Relaxed structures from a DFT study of an O vacancy near the interface of amorphous SiO2 on amorphous InGaZnO4

They can include metastable forms and reference structures, such as a clean host or a free molecule. Learned potentials proposed many of the starting structures, and made any amorphous part.

A reaction's end (Ga20HIn20O149Si35Zn20, charge +1), relaxed in r2SCAN:
245
Lattice="11 0 0 0 11 0 0 0 26.3236" pbc="T T T"
O 4.809 10.307 0.033
Si 9.425 10.069 0.144
O 7.739 9.848 0.315
O 6.807 1.836 0.376
O 1.564 7.567 0.401
O 9.832 0.546 0.49
Zn 8.892 2.142 0.633
O 4.699 3.659 0.554
Zn 0.417 5.902 0.636
Ga 6.367 0.11 0.75
O 2.137 10.51 0.749
O 2.169 2.605 0.784
In 5.313 5.722 0.832
O 9.505 6.184 1.033
O 6.443 7.48 1.125
O 10.164 9.017 1.197
Ga 1.155 9.05 1.593
In 8.418 7.741 1.727
Zn 2.865 3.97 2.099
In 1.912 1.097 2.239
O 8.986 3.275 2.185
O 0.96 4.843 2.275
O 6.072 10.763 2.498
O 4.233 5.393 2.629
Zn 4.651 9.376 2.739
O 2.63 8.471 2.778
Ga 10.612 3.649 2.9
O 0.757 10.299 3.049
O 5.951 2.823 3.153
O 0.381 2.043 3.307
O 3.503 10.927 3.294
H 10.892 7.278 3.381
Zn 7.817 2.512 3.494
O 3.079 2.561 3.485
O 8.158 8.562 3.593
Zn 3.591 6.99 3.696
Ga 5.494 4.496 3.759
O 6.949 5.604 3.914
Zn 7.403 10.292 3.916
In 5.021 1.191 4.027
Zn 0.675 5.873 4.123
Ga 2.209 9.864 4.143
O 8.526 0.844 4.24
O 5.08 8.181 4.24
In 10.609 0.611 4.641
O 10.276 4.502 4.562
In 9.911 8.094 4.746
Zn 6.778 7.389 4.837
O 2.39 6.136 4.927
Ga 2.538 2.209 5.228
O 6.106 10.839 5.276
O 1.729 0.545 5.37
O 4.719 4.553 5.43
In 8.295 4.949 5.447
O 7.25 3.12 5.564
O 10.595 9.771 5.645
O 2.64 8.997 5.674
O 8.51 6.983 5.802
O 4.247 1.876 5.926
Zn 4.994 9.281 5.992
O 0.17 6.95 6.121
O 10.103 1.822 6.325
O 1.828 3.575 6.284
Ga 3.141 4.982 6.3
In 7.925 1.247 6.39
Zn 10.821 3.626 6.397
Ga 1.878 7.53 6.52
Ga 5.597 3.484 6.728
O 6.182 7.929 6.95
O 9.415 4.782 7.298
O 8.206 10.436 7.345
In 1.999 10.47 7.253
O 3.02 6.401 7.438
Zn 10.061 9.765 7.543
O 6.12 1.809 7.62
O 6.591 4.898 7.611
Ga 10.035 6.587 7.574
O 4.21 10.131 7.588
Ga 4.488 0.95 7.692
O 3.981 3.899 7.895
Ga 7.514 8.812 7.867
O 1.535 8.592 8.145
O 2.712 1.27 8.163
O 9.215 8.093 8.259
Zn 10.334 1.608 8.376
Zn 5.651 6.602 8.371
O 0.293 10.945 8.424
O 8.472 2.216 8.454
Ga 2.364 3.032 8.457
Ga 7.935 4.028 8.615
O 0.518 3.221 8.743
O 0.382 6.096 8.803
Ga 6.78 1.486 9.434
In 2.279 6.962 9.408
O 4.336 7.633 9.495
O 6.852 9.141 9.573
O 4.998 0.719 9.693
Ga 10.76 4.628 9.707
Zn 4.807 4.104 9.849
In 4.756 9.607 9.775
O 6.596 3.319 9.918
O 8.928 4.913 9.923
Zn 0.898 9.66 9.992
O 3.098 3.033 10.24
O 6.277 6.128 10.405
O 3.48 5.552 10.578
O 2.818 10.127 10.732
O 10.297 10.384 10.839
O 7.65 0.721 10.855
In 8.352 9.662 10.913
In 3.122 1.131 10.999
O 1.365 8.012 11.072
Ga 7.916 5.864 11.216
O 0.53 4.973 11.346
Ga 4.772 6.736 11.32
O 9.76 2.553 11.414
Zn 2.359 4.27 11.544
O 8.955 7.317 11.653
Ga 10.566 0.931 11.841
In 7.729 2.669 11.834
O 1.263 1.635 11.977
O 4.759 8.524 12.022
O 5.692 2.519 12.34
In 0.129 6.922 12.351
Zn 10.556 3.858 12.641
O 7.592 4.66 12.578
In 2.688 8.946 12.729
O 7.573 9.498 12.834
O 3.592 1.119 13.067
O 4.566 5.744 13.07
O 9.911 0.078 13.407
O 2.184 6.883 13.379
Si 5.099 1.55 13.536
O 2.457 4.186 13.468
Zn 8.503 7.909 13.548
Ga 5.749 9.213 13.525
O 5.924 0.149 13.658
O 10.223 5.526 13.652
O 10.398 8.415 13.683
O 1.36 10.188 13.736
Zn 7.9 0.216 13.772
In 5.949 4.24 13.902
Si 3.115 5.646 13.896
In 1.896 2.055 14.008
O 8.207 2.124 14.016
Si 10.828 9.91 14.134
O 10.846 2.7 14.153
O 6.627 7.757 14.376
O 4.069 9.226 14.502
O 5.091 2.551 14.778
Si 9.453 2.573 14.987
Si 9.749 5.484 15.2
O 8.643 6.679 15.409
O 9.081 4.055 15.542
O 6.355 5.313 15.541
O 3.425 5.67 15.483
Si 6.988 6.752 15.615
O 10.378 10.053 15.699
O 2.104 2.059 15.985
O 0.028 5.723 16.14
Si 4.044 9.706 16.073
O 9.711 1.572 16.224
O 5.385 10.586 16.27
O 7.9 10.773 16.438
O 2.744 10.555 16.487
Si 9.505 0.025 16.647
Si 3.594 5.129 17.009
O 6.63 7.442 17.027
Si 2.473 1.033 17.143
O 4.406 3.757 17.055
O 4.188 8.474 17.096
Si 6.517 0.189 17.226
O 6.32 1.789 17.366
O 2.094 4.952 17.618
Si 0.584 5.527 17.634
Si 4.981 2.542 17.922
Si 5.243 7.521 17.867
O 3.798 1.439 18.01
O 4.449 6.126 17.968
O 1.269 0.95 18.221
O 9.92 10.776 18.178
O 0.59 7.006 18.302
O 10.594 4.561 18.487
O 6.49 10.546 18.716
Si 10.917 0.723 19.046
O 10.067 2.081 19.296
O 5.73 8.094 19.315
O 5.411 3.116 19.389
O 2.63 8.123 19.616
Si 1.189 7.386 19.737
Si 10.364 3.589 19.757
Si 5.892 9.617 19.887
O 4.375 9.997 20.337
O 3.179 4.018 20.394
O 0.272 0.036 20.458
O 0.198 8.394 20.525
O 0.703 3.503 20.648
Si 4.762 3.879 20.637
O 1.393 6.031 20.59
O 9.174 4.153 20.732
O 5.304 5.399 20.85
Si 3.361 8.859 20.867
Si 1.825 4.557 21.058
O 6.769 9.754 21.238
Si 0.632 9.739 21.331
O 2.207 9.617 21.711
O 4.094 7.702 21.758
O 5.036 3.054 22.003
Si 5.053 6.436 22.061
Si 8.882 3.983 22.31
O 6.515 6.976 22.46
O 7.619 3.018 22.552
O 1.979 4.631 22.662
O 10.858 9.833 22.73
O 6.11 0.837 22.802
Si 6.781 10.368 22.752
O 8.944 8.033 22.902
Si 6.165 2.432 22.965
O 10.226 3.472 23.051
O 8.559 5.406 23.089
O 8.352 10.592 23.13
O 4.402 5.593 23.319
Si 7.884 6.885 23.267
Si 9.475 9.481 23.432
Si 2.934 5.113 23.847
O 6.081 9.409 23.834
O 5.826 2.847 24.501
O 2.298 6.458 24.529
Si 10.622 3.478 24.624
O 0.811 2.412 24.863
O 2.99 3.84 24.868
O 7.591 6.944 24.88
O 2.877 9.169 25.02
O 9.773 9.447 25.019
O 3.083 1.038 25.183
O 10.918 4.974 25.252
O 9.197 3.173 25.375
Si 2.311 2.481 25.486
Si 2.74 7.619 25.559
In 6.103 8.423 25.576
In 8.728 5.268 25.685
Si 3.235 10.545 25.844
O 4.265 7.227 26.04
Si 6.01 3.158 26.074
O 6.903 4.53 26.308

A reaction's end (Ga20HIn20O149Si35Zn20, charge +1), relaxed in r2SCAN:
245
Lattice="11 0 0 0 11 0 0 0 26.3236" pbc="T T T"
O 7.45 9.936 0.007
Si 9.124 9.891 0.191
O 6.745 1.899 0.411
O 1.538 7.532 0.403
O 4.633 3.699 0.554
Ga 6.255 0.166 0.695
Zn 8.893 2.044 0.655
Zn 0.396 5.8 0.671
O 2.177 10.473 0.722
O 9.552 0.32 0.754
O 2.204 2.532 0.775
In 5.221 5.767 0.812
O 9.28 5.785 1.199
O 6.34 7.494 1.151
O 9.546 8.664 1.155
H 9.081 4.896 1.649
Ga 1.54 8.932 1.669
Zn 2.972 3.918 2.081
In 8.181 7.412 2.091
In 1.99 1.023 2.235
O 9.091 3.351 2.155
O 1.015 4.776 2.232
O 6.102 10.774 2.462
O 4.31 5.377 2.666
O 2.959 8.415 2.764
Zn 4.817 9.314 2.823
Ga 10.755 3.549 2.951
O 0.874 10.094 2.991
O 6.014 2.861 3.143
O 0.37 1.868 3.219
O 3.57 10.907 3.314
O 3.078 2.528 3.48
Zn 7.881 2.548 3.468
Ga 5.633 4.552 3.763
O 7.123 5.674 3.819
Zn 3.736 6.938 3.837
O 8.079 8.551 3.801
Zn 7.487 10.333 3.882
In 5.083 1.21 4.016
Zn 0.685 5.944 4.096
O 8.566 0.903 4.213
Ga 2.297 9.854 4.189
O 5.191 8.144 4.366
In 10.118 7.968 4.497
O 10.409 4.394 4.588
In 10.619 0.558 4.674
O 2.44 6.061 4.913
Zn 6.92 7.429 5.072
Ga 2.582 2.165 5.239
O 1.754 0.496 5.348
O 6.19 10.887 5.265
O 4.832 4.593 5.428
In 8.454 4.935 5.416
O 7.319 3.175 5.549
O 10.56 9.695 5.551
O 2.7 8.961 5.692
O 4.285 1.855 5.904
O 8.703 6.926 5.872
Zn 5.1 9.314 6.019
O 0.267 6.928 6.16
O 10.136 1.792 6.333
O 1.898 3.529 6.309
Ga 3.206 4.959 6.29
In 7.946 1.258 6.377
Zn 10.892 3.591 6.488
Ga 1.94 7.503 6.557
Ga 5.684 3.538 6.751
O 6.285 7.947 7.008
O 9.468 4.745 7.336
In 2.07 10.448 7.272
O 3.098 6.373 7.446
Zn 10.101 9.729 7.438
O 8.247 10.483 7.399
Ga 10.031 6.617 7.516
O 6.168 1.845 7.602
O 4.282 10.148 7.582
Ga 4.541 0.975 7.689
O 6.639 4.927 7.66
O 4.04 3.879 7.88
Ga 7.587 8.855 7.944
O 2.753 1.264 8.147
O 1.628 8.587 8.172
O 9.275 8.123 8.311
Zn 10.351 1.559 8.39
Ga 2.399 3.028 8.431
Zn 5.706 6.616 8.418
O 0.322 10.905 8.378
O 8.509 2.212 8.47
Ga 7.994 4.036 8.627
O 0.544 3.215 8.724
O 0.403 6.121 8.794
Ga 6.838 1.487 9.431
In 2.312 6.94 9.418
O 4.367 7.642 9.512
O 6.879 9.152 9.625
O 5.045 0.735 9.675
Ga 10.791 4.651 9.68
Zn 4.843 4.097 9.847
In 4.785 9.62 9.79
O 6.634 3.318 9.926
O 8.961 4.914 9.954
Zn 0.91 9.639 9.962
O 3.121 3.036 10.219
O 6.308 6.141 10.432
O 3.521 5.543 10.584
O 2.845 10.142 10.726
O 10.334 10.405 10.822
O 7.676 0.726 10.881
In 8.398 9.668 10.942
In 3.139 1.142 10.995
O 1.391 8.019 11.075
Ga 7.946 5.87 11.234
O 0.557 4.977 11.334
Ga 4.795 6.744 11.334
O 9.776 2.56 11.418
Zn 2.38 4.264 11.535
O 8.98 7.328 11.671
Ga 10.588 0.945 11.835
In 7.744 2.686 11.836
O 1.282 1.658 11.973
O 4.77 8.532 12.032
O 5.702 2.535 12.347
In 0.145 6.926 12.344
Zn 10.585 3.863 12.631
O 7.607 4.671 12.597
In 2.693 8.956 12.721
O 7.589 9.495 12.853
O 3.601 1.128 13.065
O 4.575 5.754 13.085
O 9.921 0.082 13.39
O 2.189 6.888 13.379
Si 5.107 1.559 13.536
O 2.469 4.187 13.464
Ga 5.755 9.222 13.531
O 5.93 0.156 13.646
Zn 8.518 7.912 13.568
Zn 7.908 0.228 13.748
O 10.241 5.528 13.651
O 10.419 8.421 13.682
O 1.37 10.206 13.738
In 5.955 4.244 13.905
Si 3.117 5.65 13.897
In 1.905 2.058 14.01
O 8.213 2.128 14.014
Si 10.837 9.92 14.127
O 10.855 2.706 14.154
O 6.619 7.766 14.391
O 4.061 9.235 14.497
O 5.094 2.554 14.784
Si 9.459 2.578 14.982
Si 9.748 5.486 15.191
O 8.638 6.681 15.396
O 9.081 4.059 15.537
O 3.405 5.671 15.489
O 6.349 5.315 15.55
Si 6.982 6.754 15.62
O 10.366 10.062 15.688
O 2.083 2.05 15.993
O 0.014 5.729 16.15
Si 4.03 9.713 16.065
O 9.706 1.578 16.224
O 5.363 10.61 16.247
O 7.885 10.783 16.43
O 2.724 10.546 16.498
Si 9.491 0.03 16.636
Si 3.571 5.136 17.014
O 6.631 7.434 17.04
O 4.377 3.759 17.066
O 4.194 8.483 17.088
Si 6.498 0.201 17.206
Si 2.453 1.025 17.151
O 6.305 1.8 17.36
O 2.072 4.966 17.634
Si 0.557 5.53 17.644
Si 4.961 2.54 17.918
Si 5.235 7.523 17.864
O 3.782 1.432 18.01
O 4.431 6.134 17.968
O 1.253 0.947 18.24
O 9.903 10.77 18.167
O 0.543 7.004 18.325
O 10.566 4.556 18.494
O 6.449 10.547 18.689
Si 10.892 0.711 19.047
O 10.034 2.069 19.298
O 5.704 8.097 19.318
O 5.391 3.1 19.392
O 2.586 8.143 19.616
Si 10.319 3.579 19.755
Si 1.16 7.381 19.753
Si 5.86 9.628 19.87
O 4.345 10.002 20.34
O 3.124 3.938 20.379
O 0.224 0.013 20.46
Si 4.71 3.85 20.629
O 1.405 6.016 20.581
O 0.168 8.364 20.573
O 0.64 3.499 20.669
O 9.123 4.139 20.736
O 5.203 5.387 20.831
Si 3.323 8.873 20.867
Si 1.794 4.529 21.044
O 6.758 9.799 21.2
Si 0.589 9.73 21.354
O 2.17 9.627 21.72
O 4.044 7.703 21.755
O 4.997 3.048 22.007
Si 4.997 6.434 22.04
Si 8.83 3.979 22.312
O 6.488 6.94 22.381
O 7.571 3.02 22.581
O 1.954 4.6 22.648
Si 6.729 10.354 22.736
O 6.058 0.829 22.841
O 10.814 9.841 22.753
O 8.908 8.046 22.91
Si 6.113 2.423 22.982
O 10.167 3.488 23.082
O 8.51 5.412 23.105
O 8.292 10.589 23.143
Si 7.825 6.915 23.235
O 4.363 5.603 23.32
Si 9.43 9.5 23.469
O 6.001 9.323 23.722
Si 2.9 5.093 23.832
O 5.765 2.864 24.512
O 2.222 6.421 24.519
Si 10.553 3.48 24.654
O 7.517 6.954 24.849
O 0.745 2.438 24.916
O 2.943 3.825 24.86
O 2.788 9.151 24.958
O 2.979 1.015 25.081
O 9.719 9.486 25.051
O 10.799 5.009 25.27
O 9.149 3.137 25.42
Si 2.273 2.461 25.475
In 8.614 5.26 25.53
Si 2.688 7.606 25.503
In 6.053 8.473 25.557
Si 3.187 10.538 25.751
O 4.214 7.243 25.975
Si 5.952 3.191 26.083
O 4.748 10.352 26.237
O 6.836 4.569 26.3

A reaction's end (Ga20HIn20O149Si35Zn20, charge +1), relaxed in HSE06:
245
Lattice="11 0 0 0 11 0 0 0 26.3236" pbc="T T T"
Si 9.361 10.052 0.12
O 6.786 1.86 0.327
O 7.683 9.855 0.259
O 1.557 7.563 0.381
O 9.775 0.523 0.468
O 4.691 3.676 0.527
Zn 8.865 2.14 0.598
Zn 0.417 5.901 0.617
Ga 6.328 0.133 0.682
O 2.119 10.444 0.749
O 2.164 2.555 0.778
In 5.306 5.726 0.824
O 9.501 6.167 1.04
O 6.499 7.43 1.083
O 10.094 9.01 1.194
Ga 1.048 9.033 1.588
In 8.421 7.692 1.787
Zn 2.887 3.909 2.07
In 1.885 1.048 2.224
O 9.007 3.216 2.198
O 0.962 4.835 2.266
O 6.166 10.927 2.462
O 4.216 5.366 2.61
Ga 10.616 3.654 2.905
O 2.092 8.263 2.968
O 0.702 10.41 3.02
O 5.936 2.851 3.214
Zn 5.003 9.514 3.155
O 3.475 10.775 3.241
O 0.431 2.092 3.36
H 10.606 7.175 3.365
O 3.098 2.466 3.469
Zn 7.793 2.521 3.496
Zn 3.442 6.971 3.579
O 8.091 8.587 3.608
Ga 5.487 4.537 3.774
O 6.972 5.594 3.915
In 4.931 1.208 3.959
Zn 7.451 10.369 3.972
Zn 0.662 5.913 4.066
Ga 2.122 9.799 4.119
O 4.987 7.969 4.22
O 8.512 0.905 4.361
In 10.627 0.643 4.635
O 10.267 4.519 4.56
In 9.854 8.101 4.761
O 2.347 6.123 4.947
Zn 6.738 7.364 4.859
O 5.795 10.562 5.003
Ga 2.535 2.183 5.237
O 1.738 0.522 5.374
O 4.723 4.566 5.447
In 8.325 4.978 5.44
O 7.275 3.17 5.619
O 10.611 9.778 5.586
O 2.653 8.999 5.691
O 8.47 7 5.827
O 4.269 1.87 5.906
Zn 4.823 9.153 6.035
O 0.138 7.004 6.135
O 1.852 3.569 6.266
Ga 3.133 4.99 6.287
O 10.195 1.858 6.352
Zn 10.854 3.688 6.383
In 8.074 1.402 6.493
Ga 1.861 7.527 6.516
Ga 5.612 3.5 6.736
O 6.148 7.936 6.969
O 8.168 10.441 7.138
O 9.424 4.825 7.307
In 1.986 10.476 7.257
O 2.973 6.384 7.45
Zn 10.031 9.81 7.474
O 6.138 1.788 7.616
Ga 10.019 6.638 7.59
O 4.189 10.144 7.628
Ga 4.481 0.958 7.659
O 6.58 4.902 7.658
Ga 7.485 8.874 7.819
O 3.992 3.887 7.902
O 2.702 1.287 8.112
O 9.182 8.157 8.231
O 1.554 8.607 8.156
Zn 10.41 1.659 8.422
Zn 5.69 6.619 8.412
O 0.268 10.939 8.414
O 8.514 2.253 8.473
Ga 2.388 3.033 8.472
Ga 7.94 4.05 8.632
O 0.553 3.276 8.757
O 0.356 6.163 8.832
In 2.289 6.985 9.412
Ga 6.709 1.513 9.456
O 4.342 7.65 9.512
O 6.848 9.253 9.523
O 4.958 0.745 9.697
Ga 10.773 4.677 9.709
Zn 4.795 4.097 9.839
In 4.729 9.63 9.754
O 6.595 3.335 9.925
O 8.939 4.904 9.943
Zn 0.883 9.649 10.001
O 3.094 3.017 10.257
O 6.311 6.186 10.428
O 3.501 5.559 10.569
O 7.642 0.759 10.825
O 2.824 10.139 10.752
In 8.33 9.732 10.893
O 10.287 10.4 10.853
In 3.132 1.131 11.05
O 1.375 8.004 11.09
Ga 7.935 5.86 11.235
Ga 4.783 6.746 11.325
O 0.539 4.975 11.354
O 9.777 2.523 11.453
Zn 2.373 4.292 11.542
O 8.99 7.287 11.674
In 7.754 2.661 11.848
Ga 10.59 0.914 11.898
O 1.284 1.614 12.028
O 4.754 8.517 12.047
O 5.727 2.497 12.342
In 0.134 6.916 12.367
O 7.592 4.643 12.573
Zn 10.577 3.846 12.654
In 2.698 8.925 12.742
O 7.57 9.508 12.799
O 3.619 1.147 13.098
O 4.579 5.734 13.069
O 9.929 0.044 13.442
O 2.203 6.872 13.382
Si 5.136 1.554 13.549
O 2.48 4.186 13.47
Zn 8.516 7.927 13.528
Ga 5.758 9.213 13.532
O 5.942 0.146 13.684
O 10.243 5.509 13.667
O 10.408 8.393 13.709
Zn 7.918 0.198 13.817
O 1.373 10.139 13.754
In 5.971 4.251 13.903
Si 3.135 5.642 13.902
In 1.929 2.087 14.037
O 8.246 2.107 14.021
O 10.873 2.689 14.171
Si 10.848 9.879 14.166
O 6.681 7.791 14.4
O 4.092 9.222 14.517
O 5.144 2.569 14.775
Si 9.48 2.557 15.001
Si 9.769 5.468 15.213
O 8.67 6.661 15.427
O 6.369 5.34 15.522
O 3.443 5.662 15.484
O 9.105 4.037 15.552
Si 7.026 6.761 15.625
O 10.39 10.028 15.726
O 2.118 2.024 16.003
O 0.048 5.707 16.149
Si 4.07 9.693 16.087
O 9.732 1.549 16.231
O 5.405 10.577 16.287
O 2.77 10.532 16.51
O 7.916 10.771 16.46
Si 9.522 0.009 16.667
Si 3.615 5.129 17.011
O 6.666 7.435 17.041
O 4.408 3.746 17.052
O 4.223 8.456 17.098
Si 6.53 0.185 17.246
Si 2.491 1.006 17.162
O 6.327 1.782 17.376
O 2.117 4.971 17.622
Si 0.6 5.521 17.641
Si 4.987 2.537 17.922
Si 5.276 7.51 17.871
O 3.811 1.431 18.019
O 4.485 6.115 17.961
O 1.292 0.913 18.24
O 9.938 10.758 18.194
O 0.58 6.996 18.312
O 10.623 4.537 18.483
O 6.494 10.545 18.731
Si 10.939 0.699 19.061
O 10.096 2.06 19.291
O 5.754 8.088 19.316
O 5.412 3.118 19.38
O 2.622 8.105 19.622
Si 1.183 7.372 19.747
Si 10.38 3.569 19.75
Si 5.897 9.607 19.895
O 4.376 9.967 20.339
O 3.179 4.011 20.399
O 0.284 0.017 20.474
O 0.2 8.38 20.538
Si 4.759 3.863 20.633
O 1.385 6.013 20.587
O 0.708 3.488 20.654
O 9.178 4.123 20.705
O 5.308 5.375 20.856
Si 3.361 8.834 20.869
Si 1.825 4.545 21.061
O 6.769 9.761 21.241
Si 0.641 9.72 21.345
O 2.214 9.594 21.717
O 4.086 7.67 21.752
O 5.033 3.011 21.978
Si 5.048 6.411 22.062
Si 8.875 3.974 22.282
O 7.612 3.012 22.523
O 6.502 6.965 22.454
O 1.974 4.627 22.661
O 10.87 9.811 22.743
O 6.125 0.827 22.834
Si 6.795 10.361 22.757
O 8.938 8.028 22.87
Si 6.168 2.424 22.951
O 10.208 3.465 23.041
O 8.557 5.406 23.023
O 8.369 10.587 23.112
Si 7.886 6.874 23.233
O 4.397 5.562 23.313
Si 9.474 9.463 23.422
Si 2.935 5.081 23.849
O 6.115 9.388 23.832
O 5.817 2.881 24.468
Si 10.594 3.495 24.612
O 2.32 6.418 24.552
O 7.608 6.926 24.844
O 0.766 2.418 24.88
O 2.968 3.792 24.851
O 2.873 9.143 24.999
O 9.745 9.416 25.012
O 3.014 0.996 25.168
O 10.89 4.989 25.23
O 9.173 3.205 25.367
Si 2.275 2.445 25.475
Si 2.742 7.606 25.559
In 6.125 8.413 25.574
In 8.714 5.289 25.688
Si 3.21 10.512 25.838
Si 5.999 3.181 26.04
O 4.269 7.234 26.055
O 6.887 4.545 26.291
O 4.795 10.328 26.301

A reaction's end (Ga20HIn20O149Si35Zn20, charge +1), relaxed in HSE06:
245
Lattice="11 0 0 0 11 0 0 0 26.3236" pbc="T T T"
Si 9.298 10.066 0.083
O 7.627 9.915 0.196
O 6.766 1.899 0.34
O 9.75 0.527 0.427
O 1.537 7.608 0.396
O 4.679 3.723 0.527
Zn 8.857 2.154 0.575
Zn 0.429 5.871 0.639
Ga 6.297 0.173 0.683
O 2.099 10.469 0.702
O 2.192 2.535 0.75
In 5.336 5.765 0.844
O 9.522 6.147 1.033
O 6.56 7.44 1.09
O 10.034 9.033 1.164
Ga 0.958 9.123 1.473
In 8.466 7.613 1.905
Zn 2.949 3.895 2.037
In 1.913 1.045 2.201
O 9.037 3.209 2.184
O 0.997 4.787 2.259
O 6.187 10.948 2.466
O 4.281 5.352 2.631
Ga 10.656 3.607 2.895
O 2.153 8.213 2.942
O 0.752 10.349 2.978
O 5.967 2.85 3.213
Zn 5.085 9.505 3.186
O 3.501 10.729 3.215
O 0.434 2.018 3.341
H 1.384 7.73 3.313
O 3.115 2.434 3.446
Zn 7.823 2.514 3.474
Zn 3.596 6.879 3.714
O 8.05 8.574 3.668
Ga 5.556 4.53 3.799
In 4.958 1.201 3.947
O 7.021 5.615 3.94
Zn 7.494 10.359 4.014
Zn 0.602 5.851 4.146
Ga 2.142 9.89 4.175
O 5.049 7.97 4.265
O 8.517 0.919 4.366
In 10.612 0.609 4.65
O 10.294 4.406 4.585
In 10.048 7.958 4.556
O 2.367 6.073 4.931
Zn 6.849 7.393 4.934
O 5.809 10.562 5.003
Ga 2.55 2.17 5.221
O 1.753 0.494 5.357
In 8.384 4.971 5.441
O 4.745 4.551 5.452
O 10.614 9.717 5.514
O 7.289 3.186 5.634
O 2.662 8.969 5.67
O 8.622 6.982 5.85
O 4.268 1.837 5.887
Zn 4.864 9.146 6.049
O 0.208 6.94 6.192
O 1.864 3.542 6.257
Ga 3.146 4.962 6.298
O 10.21 1.812 6.373
In 8.08 1.411 6.502
Zn 10.868 3.645 6.455
Ga 1.889 7.514 6.553
Ga 5.643 3.515 6.755
O 6.205 7.925 6.964
O 8.175 10.447 7.127
O 9.426 4.793 7.341
In 2.002 10.456 7.274
Zn 10.04 9.768 7.379
O 3.022 6.369 7.453
Ga 4.488 0.954 7.648
O 6.139 1.793 7.612
Ga 9.99 6.65 7.556
O 4.203 10.134 7.619
O 6.583 4.908 7.691
Ga 7.514 8.887 7.838
O 3.994 3.862 7.898
O 2.705 1.271 8.098
O 1.608 8.597 8.174
O 9.199 8.172 8.269
Zn 10.403 1.61 8.448
Zn 5.705 6.623 8.425
O 0.26 10.891 8.392
O 8.515 2.238 8.487
Ga 2.389 3.013 8.475
Ga 7.957 4.045 8.644
O 0.549 3.262 8.739
O 0.35 6.173 8.837
In 2.295 6.957 9.422
Ga 6.713 1.505 9.459
O 4.351 7.642 9.517
O 6.847 9.261 9.527
O 4.958 0.74 9.687
Ga 10.776 4.682 9.695
Zn 4.8 4.084 9.839
In 4.73 9.624 9.762
O 6.598 3.326 9.93
O 8.946 4.882 9.971
Zn 0.872 9.625 9.992
O 3.093 3.003 10.255
O 6.326 6.192 10.442
O 3.517 5.543 10.573
O 7.639 0.75 10.833
O 2.828 10.134 10.755
In 8.341 9.726 10.891
O 10.296 10.403 10.853
In 3.139 1.123 11.062
O 1.382 7.997 11.092
Ga 7.945 5.855 11.248
O 0.548 4.963 11.347
Ga 4.794 6.739 11.332
O 9.78 2.507 11.455
Zn 2.377 4.28 11.544
O 9.001 7.283 11.681
In 7.756 2.656 11.848
Ga 10.599 0.907 11.909
O 1.291 1.611 12.034
O 4.757 8.512 12.049
O 5.727 2.493 12.346
In 0.138 6.907 12.365
Zn 10.58 3.838 12.644
O 7.596 4.635 12.583
In 2.699 8.919 12.743
O 7.575 9.5 12.797
O 3.623 1.143 13.109
O 4.585 5.732 13.075
O 9.934 0.034 13.447
O 2.207 6.866 13.38
O 2.488 4.181 13.471
Zn 8.522 7.925 13.533
Ga 5.763 9.209 13.532
Si 5.142 1.55 13.555
O 5.947 0.141 13.682
O 10.246 5.499 13.662
O 10.416 8.383 13.716
Zn 7.923 0.192 13.811
O 1.377 10.133 13.761
In 5.976 4.246 13.91
Si 3.14 5.639 13.903
In 1.932 2.087 14.042
O 8.249 2.099 14.02
O 10.876 2.686 14.168
Si 10.853 9.869 14.174
O 6.684 7.792 14.406
O 4.095 9.222 14.516
O 5.154 2.562 14.783
Si 9.484 2.552 14.998
Si 9.771 5.461 15.207
O 8.672 6.654 15.423
O 9.106 4.032 15.55
O 6.366 5.34 15.528
O 3.442 5.662 15.486
Si 7.028 6.759 15.629
O 10.389 10.02 15.732
O 2.116 2.024 16.009
O 0.051 5.702 16.142
Si 4.073 9.695 16.084
O 9.739 1.546 16.228
O 5.403 10.587 16.285
O 2.77 10.53 16.509
O 7.914 10.776 16.46
Si 9.521 0.007 16.668
Si 3.613 5.132 17.014
O 6.673 7.432 17.047
O 4.401 3.747 17.056
O 4.231 8.458 17.094
Si 6.529 0.191 17.245
Si 2.491 1.003 17.164
O 6.326 1.788 17.384
O 2.114 4.98 17.627
Si 0.597 5.529 17.637
Si 4.982 2.538 17.927
Si 5.28 7.511 17.872
O 3.81 1.428 18.021
O 4.485 6.118 17.962
O 1.293 0.905 18.243
O 9.933 10.762 18.197
O 0.572 7.008 18.299
O 10.617 4.551 18.484
O 6.492 10.546 18.728
Si 10.935 0.706 19.059
O 10.1 2.072 19.28
O 5.749 8.092 19.318
O 5.396 3.12 19.388
O 2.61 8.125 19.608
Si 10.371 3.58 19.747
Si 1.173 7.388 19.732
Si 5.887 9.614 19.891
O 4.365 9.978 20.327
O 3.159 4.009 20.416
O 0.27 0.033 20.479
O 0.189 8.394 20.526
Si 4.742 3.868 20.638
O 1.382 6.031 20.572
O 0.688 3.511 20.666
O 9.156 4.12 20.695
O 5.284 5.383 20.85
Si 3.349 8.847 20.858
Si 1.809 4.567 21.066
O 6.75 9.774 21.241
Si 0.63 9.73 21.34
O 4.069 7.681 21.742
O 2.203 9.606 21.709
O 5.022 3.025 21.986
Si 5.031 6.425 22.053
Si 8.863 3.978 22.274
O 6.49 6.973 22.434
O 7.603 3.016 22.529
O 1.952 4.678 22.666
O 10.859 9.814 22.739
O 6.106 0.837 22.846
O 8.922 8.037 22.836
Si 6.776 10.37 22.759
Si 6.155 2.434 22.958
O 10.2 3.477 23.03
O 8.546 5.415 23.006
O 8.353 10.597 23.098
Si 7.874 6.882 23.21
O 4.386 5.584 23.313
Si 9.454 9.468 23.399
O 6.099 9.39 23.829
Si 2.931 5.092 23.855
O 5.804 2.899 24.474
Si 10.587 3.51 24.602
O 2.336 6.407 24.616
O 2.969 3.78 24.823
O 7.605 6.937 24.822
O 0.75 2.426 24.874
O 2.871 9.143 24.985
O 9.706 9.406 24.992
O 2.995 0.995 25.108
O 10.897 4.999 25.222
Si 2.267 2.441 25.444
O 9.162 3.229 25.352
Si 2.75 7.623 25.588
In 6.168 8.436 25.588
In 8.716 5.314 25.672
Si 3.206 10.526 25.797
Si 5.987 3.216 26.041
O 4.274 7.281 26.111
O 6.886 4.572 26.287
O 4.772 10.368 26.297
